Relaxed structures: Zr2Ge

In Zr2Ge, a fraction x of the Zr atoms was replaced by Ti. Every composition used one cell of 6 atoms with 4 of these sites, and the atoms and the lattice relaxed.

Zr3TiGe2 (Fmm2), relaxed in PBEsol (VASP):
{"group": "Fmm2", "cell": {"a": 5.301, "b": 9.077, "c": 9.269}, "sites": [["Ge", "8b", 0.25, 0.25, 0.2524], ["Ti", "4a", 0, 0, 0.3426], ["Zr", "4a", 0, 0, 0.6523], ["Zr", "8c", 0, 0.1556, 0.0002]]}

ZrTiGe (Ima2), relaxed in PBEsol (VASP):
{"group": "Ima2", "cell": {"a": 5.226, "b": 6.389, "c": 6.367}, "sites": [["Ge", "4a", 0, 0, 0.2438], ["Ti", "4b", 0.25, 0.6585, 0.4073], ["Zr", "4b", 0.25, 0.15, 0.599]]}

ZrTi3Ge2 (Fmm2), relaxed in PBEsol (VASP):
{"group": "Fmm2", "cell": {"a": 5.15, "b": 8.964, "c": 8.702}, "sites": [["Ge", "8b", 0.25, 0.25, 0.246], ["Ti", "4a", 0, 0, 0.6594], ["Ti", "8c", 0, 0.1517, 0.9988], ["Zr", "4a", 0, 0, 0.351]]}
